Relaxed point defects in In4As3P (Pmm2)

Each is one defect in a periodic cell, named by the atoms that it adds and removes. Nearby atoms may have rearranged, and its site needn't be the most stable one. Unless it was free, the lattice is the bulk crystal's, which may come from another functional.

One interstitial H atom (As18HIn24P6, charge -1), loosely relaxed in r2SCAN+rVV10:
49
Lattice="0 8.5309 -6.0316 0 8.5309 6.0316 12.7926 0 0" pbc="T T T"
In 12.768 8.58 -5.993
As 6.363 8.494 -4.482
As 2.109 8.615 -4.469
As 10.642 8.555 -4.462
In 6.682 10.774 -3.206
In 2.132 6.398 -3.046
In 10.607 6.389 -2.95
In 10.624 10.766 -3.017
In 6.437 6.358 -2.939
In 2.197 10.774 -2.935
As 4.43 10.748 -1.563
As 4.276 2.218 -1.463
As 12.773 2.209 -1.472
As 0.01 6.408 -1.489
As 4.24 6.431 -1.49
As 0.009 10.732 -1.482
As 8.526 14.936 -1.459
As 0.017 14.955 -1.451
As 8.528 6.231 -1.356
As 8.57 10.704 -1.378
As 4.232 14.95 -1.445
In 4.232 0.049 0.031
In 8.504 0.074 0.029
In 8.52 8.475 0.006
In 0.01 8.57 0.004
In 4.264 8.624 -0.032
In 0.003 4.32 0.104
In 4.202 4.349 0.096
In 0.005 12.827 0.101
In 4.267 12.793 0.072
In 8.527 12.839 0.133
In 8.509 3.994 0.34
H 8.388 2.383 1.549
P 6.278 4.418 1.544
As 2.144 8.588 1.535
As 6.377 8.572 1.535
As 10.669 8.561 1.535
P 2.141 12.823 1.531
P 6.377 12.859 1.538
P 10.676 12.872 1.543
P 2.108 4.302 1.558
P 10.728 4.346 1.582
In 2.133 6.402 3.014
In 2.132 10.755 3.046
In 6.385 10.762 2.983
In 10.669 10.762 2.978
In 6.368 6.434 3.066
In 10.67 6.414 3.059
As 8.529 10.701 4.474

One interstitial H atom (As36HIn48P12, charge +1), loosely relaxed in r2SCAN+rVV10:
97
Lattice="0 8.5309 -12.0631 0 -8.5309 -12.0631 -12.7926 8.5309 0" pbc="T T T"
P -6.403 4.273 -22.613
In -2.156 2.18 -21.162
In -6.399 2.197 -21.127
In -10.66 6.287 -21.116
In -6.395 6.342 -21.12
As 0 -2.157 -19.591
As -4.263 2.186 -19.602
As -8.527 6.375 -19.59
As -0.065 2.166 -19.547
In -4.278 0.016 -18.131
In -0.038 -0.024 -18.062
In -8.485 8.505 -18.058
In -0.001 -4.257 -18.01
In -8.522 4.275 -18.009
In -4.263 4.28 -18.016
In -12.772 12.836 -17.997
As -6.393 0.009 -16.576
As -2.172 0.017 -16.564
P -10.658 4.28 -16.586
P -6.391 4.274 -16.58
P -2.126 4.281 -16.593
As -10.659 8.545 -16.581
As -6.356 8.537 -16.553
In -2.16 -2.172 -15.107
In -10.661 2.2 -15.107
In -6.388 2.191 -15.101
In -2.136 2.208 -15.098
In -6.376 6.349 -15.091
In -10.658 6.359 -15.106
In -2.132 6.357 -15.098
In -10.658 10.721 -15.092
As -4.272 -2.161 -13.56
As -0.016 -2.114 -13.602
As -12.789 2.175 -13.57
As -8.53 2.164 -13.571
As -4.265 2.18 -13.564
As -0.003 2.185 -13.575
As -8.52 6.396 -13.583
As -4.255 6.369 -13.556
As 0 6.378 -13.566
As -8.522 10.709 -13.573
In -0.098 -4.221 -12.065
In -8.477 0.001 -12.094
In -4.252 0.01 -12.093
In -0.014 0.029 -12.087
In -4.276 8.542 -12.091
In -8.514 8.551 -12.085
In -4.279 -4.256 -11.981
In -8.443 4.282 -12.045
In -4.252 4.273 -11.98
In -0.005 4.277 -11.99
In -8.524 12.801 -11.989
P -10.674 4.574 -10.748
As -10.659 -0.09 -10.605
As -10.661 8.6 -10.572
P -10.661 12.786 -10.569
P -2.145 -4.248 -10.546
As -6.376 -0.012 -10.545
As -2.133 0.017 -10.544
P -6.384 4.276 -10.542
P -2.126 4.271 -10.549
As -6.395 8.545 -10.543
As -2.151 8.524 -10.543
H -10.736 3.47 -9.832
In -2.14 -2.162 -9.068
In -6.361 2.173 -9.096
In -2.124 2.196 -9.06
In -2.131 6.343 -9.06
In -6.389 6.366 -9.068
In -10.659 10.741 -9.051
In -10.663 6.492 -9.03
In -10.649 1.638 -8.699
As -4.263 -2.155 -7.532
As -0.009 -2.147 -7.533
As -8.449 2.167 -7.478
As -4.259 2.179 -7.533
As -8.521 6.385 -7.535
As -4.263 6.375 -7.534
As -12.79 10.708 -7.526
As -8.525 10.711 -7.528
In -4.249 0.011 -6.057
In -0.001 0.018 -6.04
In -4.261 4.279 -5.956
In -8.523 8.552 -6.042
In -8.543 4.31 -5.932
As -2.131 0.01 -4.51
P -10.658 4.281 -4.501
P -6.396 4.277 -4.529
P -2.134 4.277 -4.521
As -10.658 8.544 -4.515
In -6.389 2.205 -3.033
In -2.136 2.196 -3.039
In -10.66 6.372 -3.027
In -6.395 6.355 -3.038
As -4.26 2.181 -1.5
As -8.526 6.369 -1.505
In -0.05 0.013 -0.03

One interstitial Na atom (As18In24NaP6, charge -1), relaxed in r2SCAN+rVV10:
49
Lattice="0 8.5309 -6.0316 0 8.5309 6.0316 12.7926 0 0" pbc="T T T"
In 4.317 8.463 -5.95
As 10.73 8.318 -4.757
As 2.135 8.507 -4.494
As 6.476 8.521 -4.47
In 10.67 10.394 -3.214
In 10.635 6.314 -3.066
In 6.38 10.759 -3.079
In 2.13 6.359 -2.973
In 2.118 10.728 -3.03
In 6.361 6.421 -2.888
As 8.538 10.779 -1.615
As 8.55 2.186 -1.504
As 12.775 2.161 -1.461
As 12.754 6.349 -1.489
As 8.55 6.378 -1.451
As 4.274 10.689 -1.503
As 12.775 10.765 -1.507
Na 10.662 12.769 -1.465
As 8.567 14.803 -1.498
As 4.276 14.902 -1.521
As 4.297 2.084 -1.413
As 4.217 6.467 -1.399
In 0.005 8.572 -0.086
In 8.412 8.649 -0.126
In 4.26 4.271 0.024
In 8.576 4.257 0.128
In 12.745 4.272 0.132
In 4.218 8.602 0.103
In 4.267 12.801 0.057
In 8.298 12.703 0.279
In 0.236 12.841 0.26
As 10.587 8.715 1.325
P 2.151 4.244 1.458
P 6.37 4.287 1.455
P 10.674 12.796 1.469
P 10.663 4.243 1.617
As 2.057 8.548 1.57
As 6.4 8.564 1.555
P 2.309 12.744 1.693
P 6.218 12.884 1.696
In 10.661 6.602 2.82
In 2.163 6.299 2.952
In 6.441 6.329 2.996
In 6.382 10.731 3.048
In 10.681 10.752 2.973
In 2.162 10.661 3.124
As 0.007 6.266 4.42
In 0.123 8.413 5.886
In 8.514 8.484 5.925

One interstitial Na atom (As36In48NaP12, charge +1), relaxed in r2SCAN+rVV10:
97
Lattice="0 8.5309 -12.0631 0 -8.5309 -12.0631 -12.7926 8.5309 0" pbc="T T T"
P -6.408 4.272 -22.602
In -6.405 2.186 -21.128
In -2.124 2.186 -21.128
In -10.657 6.349 -21.126
In -6.401 6.342 -21.105
As -4.265 2.195 -19.607
As -12.79 6.353 -19.594
As -8.535 6.372 -19.586
As -12.79 10.715 -19.594
In -4.264 0.003 -18.195
In -12.719 8.534 -18.154
In -8.521 8.534 -18.105
In -12.783 4.261 -18.01
In -8.539 4.277 -18.01
In -4.265 4.279 -18.01
In -12.783 12.808 -18.011
As -6.457 0.004 -16.617
As -2.071 0.003 -16.617
P -10.661 4.269 -16.572
P -6.401 4.295 -16.588
P -2.129 4.295 -16.589
As -10.645 8.534 -16.559
As -6.393 8.536 -16.573
In -2.072 -2.24 -15.087
Na -4.264 0.004 -15.054
In -10.674 2.191 -15.09
In -6.458 2.247 -15.088
In -2.07 2.247 -15.089
In -10.646 6.347 -15.09
In -6.4 6.364 -15.087
In -2.129 6.363 -15.087
In -10.646 10.721 -15.09
As -0.004 -6.366 -13.554
As -8.524 6.373 -13.554
As -4.265 6.382 -13.564
As -0.005 6.372 -13.554
As -8.524 10.696 -13.554
As -4.264 -2.21 -13.513
As -8.554 2.173 -13.542
As -4.264 2.22 -13.515
As -12.767 6.365 -13.542
As -12.767 10.703 -13.543
In -8.54 0.004 -12.068
In -12.782 8.534 -12.069
In -8.527 8.535 -12.071
In -4.264 8.535 -12.066
In -4.265 0.006 -11.96
In -12.786 4.258 -11.975
In -8.535 4.28 -11.974
In -12.787 12.81 -11.975
In -8.535 12.788 -11.974
In -4.265 -4.323 -11.937
In -4.265 4.332 -11.937
P -2.121 -4.259 -10.541
As -10.667 0.004 -10.535
As -6.427 0.004 -10.509
As -2.102 0.004 -10.509
P -10.661 4.268 -10.542
P -6.407 4.266 -10.539
P -2.122 4.266 -10.54
As -10.655 8.534 -10.535
As -6.396 8.534 -10.538
As -2.132 8.534 -10.537
P -10.661 12.799 -10.542
In -10.657 2.188 -9.062
In -10.664 6.349 -9.062
In -6.405 6.352 -9.064
In -2.125 6.352 -9.064
In -10.664 10.719 -9.062
In -2.128 -2.189 -9.044
In -6.402 2.196 -9.041
In -2.128 2.197 -9.042
As -4.264 -2.159 -7.526
As -8.535 2.167 -7.522
As -4.264 2.167 -7.524
As -4.265 6.343 -7.544
As -12.787 6.371 -7.524
As -8.532 6.354 -7.531
As -12.786 10.698 -7.523
As -8.531 10.715 -7.531
In -8.602 8.534 -6.09
In -4.265 0.004 -6.042
In -0.008 0.003 -6.043
In -8.539 4.261 -5.946
In -4.265 4.261 -5.945
As -2.136 0.004 -4.51
P -6.401 4.245 -4.524
P -2.128 4.243 -4.525
P -10.662 4.269 -4.508
As -10.677 8.534 -4.496
In -6.4 2.176 -3.024
In -2.129 2.175 -3.023
In -10.675 6.347 -3.027
In -6.458 6.293 -3.023
As -4.265 2.158 -1.501
As -8.555 6.365 -1.478
In -0.003 0.003 -0.009

One interstitial F atom (As18FIn24P6, atomic moments summing to 0.5 μB), loosely relaxed in r2SCAN+rVV10:
49
Lattice="0 8.5309 -6.0316 0 8.5309 6.0316 12.7926 0 0" pbc="T T T"
As 2.125 8.471 -4.558
As 6.429 8.555 -4.562
As 10.62 8.561 -4.556
In 6.438 6.372 -3.104
In 10.625 6.373 -3.1
In 6.391 10.705 -3.059
In 10.647 10.718 -3.064
In 2.133 6.33 -3.026
In 2.143 10.218 -2.656
As 4.326 6.41 -1.586
As 12.735 6.41 -1.578
As 0.001 2.174 -1.512
As 4.263 2.169 -1.506
As 8.527 2.212 -1.545
As 8.528 6.365 -1.522
As 8.522 10.694 -1.52
As 4.253 14.9 -1.516
As 8.525 14.881 -1.481
As 12.786 14.906 -1.508
As 4.363 10.616 -1.398
As 12.7 10.644 -1.431
In 4.338 4.31 -0.005
In 12.723 4.305 0.005
In 8.523 8.525 -0.042
In 12.736 8.477 0.04
In 8.521 4.274 0.078
In 4.307 8.45 0.062
In 0.014 12.804 0.062
In 4.245 12.8 0.057
In 8.527 12.773 0.078
P 2.132 4.995 1
P 6.395 4.269 1.509
P 10.65 4.276 1.501
As 2.119 8.657 1.502
P 2.13 12.823 1.495
P 6.386 12.798 1.48
P 10.666 12.799 1.483
As 6.439 8.504 1.559
As 10.612 8.513 1.551
F 2.262 3.578 2.456
In 6.406 6.327 3.018
In 10.641 6.333 3.013
In 2.119 6.509 3.003
In 6.381 10.727 2.977
In 10.673 10.731 2.978
In 2.135 10.784 2.997
In 8.526 8.572 5.934
In 4.285 8.531 6.007
In 12.757 8.542 6.007

One interstitial F atom (As36FIn48P12, charge -1), relaxed in r2SCAN+rVV10:
97
Lattice="0 8.5309 -12.0631 0 -8.5309 -12.0631 -12.7926 8.5309 0" pbc="T T T"
P -6.405 4.28 -22.618
In -6.407 2.185 -21.154
In -2.121 2.185 -21.157
In -6.379 6.34 -21.094
In -10.663 6.353 -21.146
As -4.263 2.175 -19.675
As -0.004 2.173 -19.587
As -12.784 6.365 -19.599
As -8.542 6.374 -19.6
In -12.765 8.524 -18.112
In -8.519 8.535 -18.105
In -0.008 -4.26 -18.009
In -4.265 0.137 -18.013
In -8.559 4.284 -18.013
In -12.761 12.819 -18.013
In -4.264 4.142 -17.923
As -2.075 -0.05 -16.57
As -6.456 -0.049 -16.571
F -4.263 2.173 -16.569
P -10.679 4.263 -16.57
P -6.455 4.327 -16.582
P -2.073 4.326 -16.582
As -10.644 8.544 -16.563
As -6.385 8.54 -16.575
In -6.256 2.19 -15.185
In -2.272 2.189 -15.184
In -2.12 -2.2 -15.081
In -10.628 2.19 -15.064
In -10.661 6.351 -15.094
In -6.413 6.37 -15.08
In -2.116 6.368 -15.079
In -10.693 10.721 -15.062
As -4.266 -2.152 -13.557
As -12.789 2.168 -13.565
As -8.454 2.174 -13.603
As -0.074 2.172 -13.602
As -4.265 6.361 -13.559
As -8.53 10.7 -13.564
As -4.265 2.169 -13.467
As -12.784 6.372 -13.547
As -8.54 6.365 -13.545
As -12.78 14.895 -13.546
In -8.519 0.036 -12.095
In -0.01 0.034 -12.093
In -8.539 8.535 -12.078
In -4.265 8.528 -12.074
In -4.265 -4.254 -11.98
In -4.266 -0.006 -12.032
In -8.52 4.24 -11.99
In -0.006 4.24 -11.992
In -12.783 4.267 -11.984
In -8.536 12.798 -11.982
In -4.265 4.281 -11.943
P -2.123 -4.25 -10.557
P -10.654 4.26 -10.551
P -10.666 12.792 -10.551
As -10.65 0.016 -10.546
As -6.412 -0.012 -10.519
As -2.12 -0.009 -10.521
P -6.404 4.282 -10.527
P -2.124 4.284 -10.529
As -10.671 8.545 -10.546
As -6.407 8.52 -10.548
As -2.122 8.519 -10.549
In -10.66 2.19 -9.05
In -6.389 2.187 -9.059
In -2.141 2.19 -9.061
In -10.661 6.352 -9.083
In -10.66 10.719 -9.052
In -2.153 -2.189 -9.033
In -6.374 6.356 -9.03
In -2.155 6.355 -9.03
As -4.265 -2.23 -7.484
As -8.523 2.172 -7.524
As -4.265 2.171 -7.516
As -0.006 2.171 -7.527
As -12.783 6.377 -7.538
As -8.538 6.362 -7.539
As -4.264 6.444 -7.48
As -8.524 10.701 -7.523
In -4.263 -0.026 -6.067
In -8.56 8.52 -6.05
In -0.01 0.004 -6.042
In -4.265 4.302 -5.968
In -8.519 4.272 -5.944
As -2.143 0.009 -4.509
P -10.642 4.262 -4.507
P -6.387 4.264 -4.515
P -2.141 4.264 -4.517
As -10.679 8.542 -4.5
In -6.395 2.186 -3.032
In -2.132 2.188 -3.032
In -6.41 6.332 -3.018
In -10.659 6.35 -3.031
As -4.264 2.169 -1.491
As -8.538 6.372 -1.482
In -12.781 8.534 -0.015

One interstitial Al atom (AlAs36In48P12, charge +3), relaxed in r2SCAN+rVV10:
97
Lattice="0 8.5309 -12.0631 0 -8.5309 -12.0631 -12.7926 8.5309 0" pbc="T T T"
P -6.407 4.296 -22.638
In -6.391 2.19 -21.177
In -2.137 2.189 -21.177
In -6.401 6.341 -21.104
In -10.67 6.363 -21.13
As -0.033 -2.181 -19.61
As -4.264 2.225 -19.642
As -0.033 2.19 -19.609
As -8.544 6.38 -19.603
In -4.265 0.005 -18.309
In -12.719 8.535 -18.195
In -8.542 8.536 -18.116
In -12.775 4.253 -18.035
In -8.549 4.289 -18.035
In -4.264 4.287 -18.023
In -12.775 12.819 -18.035
P -10.662 4.271 -16.597
P -6.404 4.319 -16.622
P -2.126 4.318 -16.619
As -10.68 8.535 -16.568
As -6.406 8.537 -16.589
As -6.319 0.005 -16.532
As -2.211 0.004 -16.531
In -2.008 -2.308 -15.103
Al -4.266 0.005 -15.071
In -10.678 2.202 -15.114
In -6.522 2.319 -15.104
In -2.007 2.317 -15.102
In -10.643 6.339 -15.113
In -6.417 6.375 -15.101
In -2.115 6.375 -15.099
In -10.642 10.732 -15.113
As -4.266 -2.085 -13.631
As -4.265 2.095 -13.631
As -12.789 2.167 -13.568
As -8.532 6.373 -13.568
As -4.266 6.364 -13.6
As -8.531 10.698 -13.569
As -12.791 14.904 -13.568
As -8.578 2.175 -13.542
As -12.744 6.366 -13.541
As -12.743 10.705 -13.541
In -8.548 0.005 -12.081
In -12.773 8.535 -12.081
In -8.533 8.536 -12.094
In -4.266 8.536 -12.098
In -12.767 4.252 -11.983
In -8.553 4.288 -11.983
In -12.767 12.819 -11.984
In -8.553 12.783 -11.983
In -4.264 -4.337 -11.946
In -4.265 0.005 -11.884
In -4.264 4.346 -11.946
P -2.121 -4.236 -10.574
P -6.407 4.244 -10.574
P -2.12 4.245 -10.575
As -6.395 8.536 -10.573
As -2.135 8.536 -10.574
As -10.674 0.005 -10.548
As -6.453 0.005 -10.507
As -2.076 0.005 -10.507
P -10.66 4.27 -10.531
As -10.648 8.536 -10.548
P -10.66 12.801 -10.532
In -10.67 2.178 -9.066
In -10.651 6.363 -9.067
In -6.392 6.351 -9.113
In -2.137 6.351 -9.115
In -10.652 10.709 -9.067
In -2.126 -2.19 -9.042
In -6.401 2.199 -9.041
In -2.126 2.2 -9.042
As -4.264 6.316 -7.579
As -4.264 -2.152 -7.534
As -8.544 2.161 -7.54
As -4.263 2.162 -7.534
As -12.777 6.379 -7.54
As -8.496 6.35 -7.546
As -12.777 10.692 -7.539
As -8.496 10.721 -7.547
In -12.781 8.535 -6.053
In -8.604 8.536 -6.133
In -4.265 0.004 -6.044
In -8.549 4.252 -5.972
In -4.264 4.254 -5.96
P -6.404 4.222 -4.559
P -2.126 4.222 -4.555
As -2.123 0.005 -4.526
P -10.662 4.271 -4.533
As -10.642 8.536 -4.505
In -10.68 6.34 -3.05
In -6.415 2.167 -3.037
In -2.113 2.165 -3.036
In -6.523 6.222 -3.041
As -4.265 2.176 -1.537
As -8.579 6.366 -1.478
In -12.788 8.535 -0.031

One interstitial Al atom (AlAs36In48P12, charge +1), relaxed in r2SCAN+rVV10:
97
Lattice="0 8.5309 -12.0631 0 -8.5309 -12.0631 -12.7926 8.5309 0" pbc="T T T"
P -6.399 4.264 -22.616
In -2.107 2.177 -21.145
In -10.657 6.34 -21.123
In -6.429 6.35 -21.145
As -4.268 2.117 -19.645
As -0.004 2.174 -19.587
As -12.783 6.357 -19.591
As -8.532 6.354 -19.588
In -4.269 4.265 -18.184
In -4.268 -0.008 -18.113
In -12.772 8.528 -18.133
In -8.557 8.53 -18.133
In -0.017 -4.266 -18.009
In -8.549 4.264 -17.987
In -12.781 12.795 -17.986
As -6.414 -0.051 -16.606
As -2.123 -0.051 -16.606
P -10.692 4.264 -16.583
As -10.664 8.53 -16.572
As -6.413 8.576 -16.606
P -6.332 4.261 -16.526
P -2.207 4.264 -16.526
In -2.138 -2.207 -15.083
In -6.503 2.062 -15.084
In -2.031 2.062 -15.086
In -10.698 2.188 -15.107
Al -4.267 4.261 -15.094
In -10.699 6.34 -15.107
In -6.506 6.462 -15.088
In -2.032 6.466 -15.088
In -10.629 10.718 -15.107
As -0.013 -6.364 -13.557
As -4.268 -2.17 -13.566
As -0.014 -2.168 -13.556
As -4.267 2.161 -13.557
As -4.268 6.36 -13.561
As -8.521 10.697 -13.556
As -8.589 2.159 -13.539
As -8.589 6.368 -13.54
As -12.739 10.69 -13.54
As -12.74 14.901 -13.541
In -12.777 0.015 -12.067
In -8.551 -0.018 -12.067
In -12.776 8.514 -12.066
In -8.551 8.545 -12.067
In -4.267 -4.269 -11.981
In -0.004 -4.266 -11.981
In -4.267 -0.049 -12.023
In -8.538 4.264 -11.971
In -4.268 8.569 -12.028
In -12.79 12.796 -11.973
In -8.531 12.795 -11.98
In -4.267 4.262 -11.863
P -2.135 -4.268 -10.553
As -10.664 0 -10.526
As -6.425 0.009 -10.538
As -2.11 0.008 -10.537
P -10.669 4.265 -10.549
P -6.425 4.264 -10.515
P -2.109 4.264 -10.516
As -10.663 8.529 -10.524
As -6.424 8.519 -10.539
As -2.111 8.518 -10.54
P -10.66 12.795 -10.549
In -2.106 -2.182 -9.081
In -10.672 2.19 -9.058
In -10.672 6.339 -9.057
In -10.656 10.721 -9.059
In -6.428 10.708 -9.082
In -6.411 2.173 -9.039
In -2.124 2.172 -9.039
In -6.411 6.356 -9.04
In -2.124 6.356 -9.04
As -4.268 -2.12 -7.582
As -0.004 -2.176 -7.523
As -8.546 2.171 -7.527
As -4.267 2.169 -7.53
As -8.545 6.356 -7.527
As -4.268 6.36 -7.531
As -12.782 10.704 -7.528
As -8.531 10.704 -7.524
In -4.268 0.006 -6.05
In -12.772 8.532 -6.07
In -8.557 8.528 -6.07
In -8.519 4.264 -5.945
In -4.268 4.265 -5.945
As -2.123 0.049 -4.544
P -10.638 4.264 -4.519
P -6.391 4.263 -4.518
P -2.145 4.265 -4.52
As -10.664 8.53 -4.508
In -6.398 2.203 -3.022
In -2.137 2.206 -3.021
In -10.63 6.341 -3.044
In -6.398 6.323 -3.021
As -4.267 2.164 -1.503
As -8.522 6.362 -1.493

One interstitial Al atom (AlAs36In48P12, charge +2, atomic moments summing to 0.6 μB), loosely relaxed in r2SCAN+rVV10:
97
Lattice="0 8.5309 -12.0631 0 -8.5309 -12.0631 -12.7926 8.5309 0" pbc="T T T"
P -6.396 4.267 -22.631
In -2.116 2.177 -21.169
In -6.416 6.357 -21.169
In -10.651 6.335 -21.123
As -4.265 2.111 -19.66
As -0.021 2.166 -19.596
As -12.779 6.357 -19.598
As -8.511 6.367 -19.596
In -4.266 4.269 -18.227
In -4.267 -0.01 -18.125
In -12.769 8.523 -18.137
In -8.556 8.541 -18.137
In -12.791 4.267 -18.017
In -8.539 4.267 -18.022
In -12.786 12.798 -18.023
As -6.409 -0.056 -16.617
As -2.124 -0.055 -16.618
P -10.661 4.267 -16.587
As -10.662 8.533 -16.58
As -6.409 8.589 -16.617
P -6.297 4.267 -16.52
P -2.236 4.268 -16.52
In -2.125 -2.207 -15.091
In -6.521 2.046 -15.097
In -2.01 2.047 -15.098
In -10.693 2.187 -15.115
Al -4.266 4.266 -15.099
In -10.693 6.348 -15.115
In -6.522 6.487 -15.097
In -2.011 6.489 -15.097
In -10.631 10.718 -15.115
As -0.004 -6.362 -13.562
As -4.266 -2.169 -13.586
As -0.004 -2.164 -13.562
As -4.265 2.198 -13.592
As -4.267 6.334 -13.592
As -8.526 10.699 -13.562
As -8.589 2.162 -13.542
As -8.589 6.372 -13.541
As -12.735 10.693 -13.542
As -12.736 14.904 -13.542
In -12.765 0.018 -12.071
In -8.557 -0.014 -12.072
In -12.765 8.517 -12.072
In -8.558 8.548 -12.071
In -4.265 -4.265 -11.989
In 0.001 -4.263 -11.991
In -4.265 -0.058 -12.042
In -8.54 4.267 -11.977
In -4.266 8.59 -12.042
In -12.784 12.799 -11.978
In -8.531 12.797 -11.989
In -4.265 4.266 -11.847
P -2.133 -4.265 -10.568
As -6.417 0.026 -10.559
As -2.114 0.025 -10.559
P -10.669 4.267 -10.555
As -6.417 8.509 -10.558
As -2.114 8.509 -10.559
P -10.654 12.798 -10.554
As -10.661 0.002 -10.516
P -6.427 4.267 -10.525
P -2.104 4.267 -10.525
As -10.661 8.533 -10.515
In -2.116 -2.175 -9.106
In -10.673 2.2 -9.059
In -10.674 6.334 -9.058
In -10.65 10.731 -9.059
In -6.415 10.709 -9.106
In -6.409 2.18 -9.043
In -2.122 2.18 -9.044
In -6.409 6.354 -9.044
In -2.123 6.354 -9.044
As -4.266 -2.106 -7.598
As -0.022 -2.163 -7.532
As -8.545 2.176 -7.534
As -4.265 2.176 -7.537
As -8.546 6.357 -7.535
As -4.266 6.359 -7.537
As -12.778 10.708 -7.535
As -8.51 10.697 -7.532
In -4.266 0.015 -6.062
In -12.769 8.542 -6.074
In -8.556 8.523 -6.074
In -8.533 4.267 -5.954
In -4.266 4.268 -5.948
As -2.123 0.06 -4.554
P -10.665 4.268 -4.524
P -6.401 4.266 -4.528
P -2.131 4.268 -4.529
As -10.662 8.532 -4.516
In -10.632 6.347 -3.051
In -6.407 2.21 -3.028
In -2.124 2.213 -3.028
In -6.408 6.322 -3.028
As -4.265 2.171 -1.523
As -8.527 6.366 -1.498

One interstitial Fe atom (As18FeIn24P6, charge +2, atomic moments summing to 3.6 μB), loosely relaxed in r2SCAN+rVV10:
49
Lattice="0 8.5309 -6.0316 0 8.5309 6.0316 12.7926 0 0" pbc="T T T"
As 6.396 8.47 -4.555
As 10.692 8.457 -4.584
As 2.151 8.476 -4.497
In 10.717 6.322 -3.051
In 6.338 10.604 -3.064
In 10.761 10.57 -3.071
In 2.156 10.674 -3.064
In 2.146 6.286 -3.022
In 6.384 6.316 -3.049
As 8.551 6.378 -1.575
As 0.018 2.134 -1.503
As 4.294 2.137 -1.499
As 0.013 6.339 -1.48
As 4.288 6.34 -1.49
As 0.044 10.675 -1.517
As 4.262 10.683 -1.508
As 8.555 10.727 -1.546
As 0.041 14.869 -1.517
As 4.264 14.876 -1.518
In 8.55 4.232 -0.109
In 0.066 8.516 -0.034
In 4.253 8.515 -0.045
In 8.562 8.475 -0.031
In 0.049 4.223 0.065
In 4.261 4.235 0.062
In 0.026 12.772 0.054
In 4.277 12.781 0.058
In 8.555 12.788 0.144
As 6.411 8.573 1.447
P 2.156 4.242 1.525
P 6.512 4.254 1.543
P 10.587 4.252 1.549
As 2.162 8.538 1.529
As 10.701 8.569 1.458
P 2.151 12.776 1.485
P 6.398 12.784 1.491
P 10.706 12.783 1.497
Fe 8.574 4.175 2.883
In 2.152 6.343 2.968
In 6.337 6.438 2.951
In 10.743 6.444 2.976
In 2.157 10.727 3
In 6.395 10.712 2.974
In 10.706 10.711 2.979
As 8.54 6.313 4.464
As 8.549 10.625 4.459
In 0.063 8.496 5.991
In 4.25 8.5 5.998
In 8.529 8.516 6.006

One interstitial Fe atom (As18FeIn24P6, charge +4, atomic moments summing to 3.7 μB), loosely relaxed in r2SCAN+rVV10:
49
Lattice="0 8.5309 -6.0316 0 8.5309 6.0316 12.7926 0 0" pbc="T T T"
As 6.354 8.438 -4.578
As 10.671 8.438 -4.591
As 2.116 8.465 -4.483
In 6.334 6.307 -3.053
In 10.676 6.313 -3.057
In 6.269 10.562 -3.076
In 10.734 10.558 -3.081
In 2.101 10.674 -3.08
In 2.107 6.274 -3.017
As 8.513 6.397 -1.588
As 8.513 10.745 -1.583
As 8.518 14.799 -1.586
As 4.257 2.13 -1.486
As 12.777 2.144 -1.483
As 4.258 6.339 -1.48
As 12.766 6.345 -1.478
As 0.01 10.68 -1.516
As 4.21 10.674 -1.517
As 0.026 14.863 -1.51
As 4.227 14.863 -1.516
In 8.505 4.247 -0.133
In 0.023 8.524 -0.047
In 4.183 8.517 -0.049
In 8.51 8.471 -0.018
In 0.005 4.245 0.067
In 4.198 4.234 0.055
In 4.234 12.771 0.051
In 12.783 12.77 0.058
In 8.511 12.773 0.182
As 6.359 8.585 1.442
P 2.113 4.243 1.529
As 2.116 8.547 1.543
As 10.667 8.584 1.455
P 2.12 12.773 1.484
P 6.349 12.773 1.493
P 10.677 12.772 1.498
P 6.52 4.248 1.571
P 10.505 4.247 1.573
Fe 8.507 4.238 2.939
In 2.117 6.348 2.954
In 6.282 6.466 2.952
In 10.749 6.462 2.961
In 2.111 10.742 3.005
In 6.34 10.714 2.979
In 10.679 10.715 2.986
As 8.514 10.625 4.447
In 0.034 8.498 5.978
In 4.182 8.489 5.987
In 8.5 8.546 6.014

One interstitial Fe atom (As18FeIn24P6, atomic moments summing to 2 μB), loosely relaxed in r2SCAN+rVV10:
49
Lattice="0 8.5309 -6.0316 0 8.5309 6.0316 12.7926 0 0" pbc="T T T"
In 8.528 8.609 -5.972
As 2.135 8.509 -4.477
As 6.354 8.494 -4.519
As 10.708 8.475 -4.531
In 10.69 10.624 -3.069
In 2.136 6.305 -3.013
In 6.36 6.325 -3.034
In 10.701 6.32 -3.027
In 6.354 10.636 -3.039
In 2.124 10.71 -3.018
As 8.528 6.405 -1.563
As 12.787 2.149 -1.488
As 4.278 2.156 -1.49
As 0.01 6.325 -1.47
As 4.262 6.323 -1.467
As 4.255 10.684 -1.49
As 12.781 10.684 -1.496
As 8.526 10.758 -1.475
As 0.018 14.884 -1.513
As 4.253 14.888 -1.508
As 8.53 14.965 -1.43
In 8.535 4.239 -0.135
In 0.017 8.511 -0.025
In 4.245 8.509 -0.019
In 8.528 8.536 -0.039
In 4.313 4.224 0.132
In 12.752 4.224 0.128
In 0 12.792 0.069
In 4.265 12.792 0.071
In 8.531 12.841 0.122
P 2.135 4.236 1.508
As 2.13 8.535 1.537
As 6.392 8.52 1.49
As 10.666 8.515 1.486
P 2.133 12.781 1.501
P 6.38 12.785 1.515
P 10.681 12.785 1.518
P 6.481 4.311 1.561
P 10.583 4.318 1.553
Fe 8.536 3.647 2.416
In 2.138 6.323 2.974
In 6.421 6.39 3.041
In 10.64 6.39 3.043
In 2.135 10.724 3.017
In 6.371 10.685 2.961
In 10.697 10.68 2.957
As 8.534 10.639 4.433
In 0.047 8.502 6.003
In 4.228 8.51 6.005
